Relaxed surfaces of Ta5V (Cmmm)

Miller indices refer to the conventional cell with roughly a = 4.6 Å, b = 13.7 Å, c = 3.2 Å. A slab's termination, or an adsorbate's site, needn't be the most stable one. Unless it was free, the lattice is the bulk crystal's, which may come from another functional.

A (010) slab (10 Ta and 2 V atoms), relaxed in PBEsol:
12
Lattice="3.2481 0 0 0 4.5851 0 0 0 26.2877" pbc="T T F"
Ta 1.624 0 7.524
Ta 0 2.293 7.646
Ta 0 0 9.72
V 1.624 2.293 9.723
Ta 0 2.293 11.914
Ta 1.624 0 12.007
Ta 1.624 2.293 14.281
Ta 0 0 14.373
V 1.624 0 16.565
Ta 0 2.293 16.568
Ta 0 0 18.642
Ta 1.624 2.293 18.764

A (100) slab (25 Ta and 5 V atoms), relaxed in PBEsol:
30
Lattice="3.2481 0 0 0 13.6618 0 0 0 24.0703" pbc="T T F"
Ta 1.624 2.302 7.492
Ta 0 4.634 7.538
Ta 0 9.028 7.538
Ta 1.624 11.36 7.492
Ta 0 0 7.603
V 1.624 6.831 7.725
V 1.624 0 9.725
Ta 0 2.198 9.725
Ta 1.624 4.532 9.749
Ta 1.624 9.129 9.749
Ta 0 11.464 9.725
Ta 0 6.831 9.805
Ta 0 0 12.035
Ta 1.624 2.266 12.035
Ta 0 4.609 12.035
V 1.624 6.831 12.035
Ta 0 9.053 12.035
Ta 1.624 11.396 12.035
V 1.624 0 14.345
Ta 0 2.198 14.346
Ta 1.624 4.532 14.321
Ta 0 6.831 14.265
Ta 1.624 9.129 14.321
Ta 0 11.464 14.346
V 1.624 6.831 16.346
Ta 0 0 16.468
Ta 0 4.634 16.533
Ta 0 9.028 16.533
Ta 1.624 2.302 16.578
Ta 1.624 11.36 16.578

A (131) slab (25 Ta and 5 V atoms), relaxed in PBEsol:
30
Lattice="5.6191 0 0 0.0069 7.9036 0 0 0 24.1556" pbc="T T F"
Ta 0.923 2.572 7.561
Ta 3.712 2.702 7.625
Ta 1.897 5.179 7.616
Ta 5.606 7.8 7.573
Ta 2.78 7.881 7.571
V 4.668 5.205 7.722
Ta 1.855 1.333 9.828
Ta 4.663 1.268 9.781
V 2.798 3.893 9.777
Ta 5.61 3.889 9.798
Ta 0.932 6.54 9.797
Ta 3.733 6.479 9.758
Ta 1.868 5.106 12.027
Ta 5.601 0.035 12.128
V 0.925 2.571 12.078
Ta 3.735 2.571 12.078
Ta 4.674 5.216 12.091
Ta 2.802 7.829 12.065
Ta 5.614 3.808 14.328
V 4.671 1.248 14.378
Ta 1.859 1.252 14.358
Ta 2.806 3.873 14.374
Ta 0.925 6.505 14.359
Ta 3.743 6.566 14.398
V 2.808 7.84 16.434
Ta 3.757 2.439 16.53
Ta 5.579 7.866 16.539
Ta 0.927 2.569 16.594
Ta 1.87 5.245 16.583
Ta 4.697 5.163 16.585

A (110) slab (20 Ta and 4 V atoms), relaxed in PBEsol with the first 12 atoms held:
24
Lattice="3.2481 0 0 0 7.2053 0 0 0 31.5341" pbc="T T F"
Ta 0 4.26 11.797
V 1.624 2.188 12.492
Ta 0 0.117 13.187
Ta 1.624 5.078 13.941
Ta 0 2.918 14.665
Ta 1.624 0.758 15.39
Ta 0 5.719 16.144
V 1.624 3.647 16.839
Ta 0 1.576 17.534
Ta 1.624 6.537 18.287
Ta 0 4.377 19.012
Ta 1.624 2.217 19.737
Ta 0 2.676 7.655
V 1.624 0.786 8.328
Ta 0 5.914 8.83
Ta 1.624 3.652 9.549
Ta 0 1.475 10.354
Ta 1.624 6.481 11.025
Ta 0 7.191 20.514
V 1.624 5.128 21.229
Ta 0 3.004 21.853
Ta 1.624 0.746 22.667
Ta 0 5.775 23.296
Ta 1.624 3.659 23.842

A (151) slab (30 Ta and 6 V atoms), relaxed in PBEsol:
36
Lattice="5.6191 0 0 1.8845 9.5167 0 0 0 25.6826" pbc="T T F"
Ta 4.59 7.219 7.645
Ta 1.786 7.431 7.747
Ta 3.736 0.172 8.221
V 0.929 0.187 8.339
Ta 1.794 2.681 8.712
Ta 4.596 2.804 8.743
Ta 2.854 5.345 9.257
Ta 5.642 5.417 9.368
Ta 3.736 7.896 10.078
V 6.537 7.916 10.055
Ta 2.794 0.99 10.646
Ta 5.597 0.955 10.605
Ta 0.903 3.56 11.195
Ta 3.715 3.622 11.27
Ta 1.852 6.078 11.915
V 4.658 6.07 11.923
Ta 5.62 8.571 12.477
Ta 2.8 8.658 12.56
Ta 4.669 1.727 13.123
Ta 1.849 1.814 13.206
V 2.811 4.315 13.759
Ta 5.617 4.307 13.768
Ta 3.754 6.764 14.413
Ta 6.566 6.825 14.488
Ta 4.676 9.395 15.037
Ta 1.872 9.43 15.078
V 0.932 2.469 15.628
Ta 3.733 2.489 15.605
Ta 1.827 4.968 16.314
Ta 4.615 5.04 16.425
Ta 2.873 7.581 16.94
Ta 5.675 7.704 16.97
V 4.656 0.682 17.344
Ta 1.848 0.696 17.462
Ta 5.683 2.954 17.936
Ta 2.879 3.167 18.038
